Relaxed surfaces of CoNiGa2Ge (P3m1)

Miller indices refer to the conventional cell with roughly a = 4.0 Å, c = 4.8 Å. A slab's termination, or an adsorbate's site, needn't be the most stable one. Unless it was free, the lattice is the bulk crystal's, which may come from another functional.

A (10-10) slab (3 Co, 6 Ga, 3 Ge and 3 Ni atoms), relaxed in PBE with the first 5 atoms held:
15
Lattice="4.0828 0 0 0 4.8722 0 0 0 23.4489" pbc="T T F"
Ga 2.041 0.045 10.546
Co 0 0.708 11.724
Ga 0 3.137 11.724
Ge 2.041 1.724 12.903
Ni 2.041 4.159 12.903
Ga 0 0.455 7.019
Ga 2.041 3.125 8.073
Co 2.041 0.688 8.163
Ge 0 1.748 9.434
Ni 0 4.166 9.372
Ga 0 0.031 14.047
Co 2.041 0.704 15.248
Ga 2.041 3.138 15.382
Ge 0 1.644 16.347
Ni 0 4.1 16.279

A (10-10) slab with H added as an adsorbate (6 Co, 12 Ga, 6 Ge, 1 H and 6 Ni atoms), relaxed in PBE with the first 20 atoms held:
31
Lattice="4.0828 4.8722 0 -4.0828 4.8722 0 0 0 23.4489" pbc="T T F"
Ga 0 0.455 5.769
Ga 0 5.328 5.769
Ga -2.041 3.125 6.823
Ga 2.041 3.125 6.823
Co -2.041 5.561 6.913
Co 2.041 5.561 6.913
Ni 0 4.166 8.122
Ni 0 9.039 8.122
Ge 0 1.748 8.184
Ge 0 6.62 8.184
Ga -2.041 4.917 9.296
Ga 2.041 4.917 9.296
Co 0 0.708 10.474
Ga 0 3.137 10.474
Co 0 5.581 10.474
Ga 0 8.009 10.474
Ni -2.041 4.159 11.653
Ni 2.041 4.159 11.653
Ge -2.041 6.597 11.653
Ge 2.041 6.597 11.653
Ga -0.002 0.054 12.811
Ga 0.003 4.931 12.81
Ga 2.055 3.1 13.994
Co -2.032 5.549 14.046
Co 2.046 5.525 14.121
Ga -2.008 3.112 14.182
Ni 0.017 8.969 15.037
Ge 0.044 1.662 15.142
Ni 0.071 4.145 15.065
Ge -0.067 6.562 15.151
H 1.621 4.69 15.477

A (10-10) slab with H added as an adsorbate (6 Co, 12 Ga, 6 Ge, 1 H and 6 Ni atoms), relaxed in PBE with the first 20 atoms held:
31
Lattice="4.0828 4.8722 0 -4.0828 4.8722 0 0 0 23.4489" pbc="T T F"
Ga 0 0.455 5.769
Ga 0 5.328 5.769
Ga -2.041 3.125 6.823
Ga 2.041 3.125 6.823
Co -2.041 5.561 6.913
Co 2.041 5.561 6.913
Ni 0 4.166 8.122
Ni 0 9.039 8.122
Ge 0 1.748 8.184
Ge 0 6.62 8.184
Ga -2.041 4.917 9.296
Ga 2.041 4.917 9.296
Co 0 0.708 10.474
Ga 0 3.137 10.474
Co 0 5.581 10.474
Ga 0 8.009 10.474
Ni -2.041 4.159 11.653
Ni 2.041 4.159 11.653
Ge -2.041 6.597 11.653
Ge 2.041 6.597 11.653
Ga 0.002 0.055 12.815
Ga -0.002 4.927 12.815
Ga 2.041 3.092 13.958
Co -2.041 5.546 14.062
Co 2.041 5.548 14.111
Ga -2.041 3.131 14.228
Ge 0.053 1.686 15.147
Ni 0.085 4.129 15.063
Ge -0.053 6.558 15.147
Ni -0.085 9.001 15.063
H 2.041 4.604 15.429

A (10-10) slab with H added as an adsorbate (6 Co, 12 Ga, 6 Ge, 1 H and 6 Ni atoms), relaxed in PBE with the first 20 atoms held:
31
Lattice="4.0828 4.8722 0 -4.0828 4.8722 0 0 0 23.4489" pbc="T T F"
Ge 0 1.644 5.852
Ni 0 4.1 5.92
Ge 0 6.516 5.852
Ni 0 8.972 5.92
Ga -2.041 3.138 6.817
Ga 2.041 3.138 6.817
Co -2.041 5.576 6.951
Co 2.041 5.576 6.951
Ga 0 0.031 8.152
Ga 0 4.903 8.152
Ni -2.041 4.159 9.296
Ni 2.041 4.159 9.296
Ge -2.041 6.597 9.296
Ge 2.041 6.597 9.296
Co 0 0.708 10.474
Ga 0 3.137 10.474
Co 0 5.581 10.474
Ga 0 8.009 10.474
Ga -2.041 4.917 11.653
Ga 2.041 4.917 11.653
Ge -0.04 1.722 12.773
Ni -0.01 4.152 12.841
Ge 0.04 6.594 12.773
Ni 0.01 9.024 12.841
Ga 2.042 3.116 13.969
Co 2.042 5.537 14.065
Ga -2.041 3.09 14.176
Co -2.041 5.532 14.177
Ga -0.041 0.288 15.197
Ga 0.041 5.162 15.197
H -2.045 6.546 15.336

A (10-10) slab with S added as an adsorbate (6 Co, 12 Ga, 6 Ge, 6 Ni and 1 S atoms), relaxed in PBE with the first 20 atoms held:
31
Lattice="4.0828 4.8722 0 -4.0828 4.8722 0 0 0 23.4489" pbc="T T F"
Ga 0 0.455 5.769
Ga 0 5.328 5.769
Ga -2.041 3.125 6.823
Ga 2.041 3.125 6.823
Co -2.041 5.561 6.913
Co 2.041 5.561 6.913
Ni 0 4.166 8.122
Ni 0 9.039 8.122
Ge 0 1.748 8.184
Ge 0 6.62 8.184
Ga -2.041 4.917 9.296
Ga 2.041 4.917 9.296
Co 0 0.708 10.474
Ga 0 3.137 10.474
Co 0 5.581 10.474
Ga 0 8.009 10.474
Ni -2.041 4.159 11.653
Ni 2.041 4.159 11.653
Ge -2.041 6.597 11.653
Ge 2.041 6.597 11.653
Ga -0.004 0.054 12.834
Ga 0.004 4.926 12.834
Ga -2.041 3.11 13.892
Co 2.041 5.541 14.103
Co -2.041 5.589 14.108
Ga 2.041 3.135 14.232
Ge -0.112 1.691 15.142
Ni -0.098 4.121 15.148
Ge 0.112 6.564 15.142
Ni 0.098 8.993 15.148
S -2.041 4.584 16.131

A (10-10) slab with S added as an adsorbate (6 Co, 12 Ga, 6 Ge, 6 Ni and 1 S atoms), relaxed in PBE with the first 20 atoms held:
31
Lattice="4.0828 4.8722 0 -4.0828 4.8722 0 0 0 23.4489" pbc="T T F"
Ge 0 1.644 5.852
Ni 0 4.1 5.92
Ge 0 6.516 5.852
Ni 0 8.972 5.92
Ga -2.041 3.138 6.817
Ga 2.041 3.138 6.817
Co -2.041 5.576 6.951
Co 2.041 5.576 6.951
Ga 0 0.031 8.152
Ga 0 4.903 8.152
Ni -2.041 4.159 9.296
Ni 2.041 4.159 9.296
Ge -2.041 6.597 9.296
Ge 2.041 6.597 9.296
Co 0 0.708 10.474
Ga 0 3.137 10.474
Co 0 5.581 10.474
Ga 0 8.009 10.474
Ga -2.041 4.917 11.653
Ga 2.041 4.917 11.653
Ge -0.018 6.602 12.708
Ge 0.009 1.739 12.793
Ni -0.031 9.017 12.815
Ni 0.018 4.163 12.929
Co 2.054 5.617 13.988
Ga -2.024 3.123 14.133
Ga 2.072 3.175 14.052
Co -2.12 5.503 14.063
Ga -0.082 0.264 15.187
Ga 0.112 5.487 15.202
S -1.673 6.725 16.019
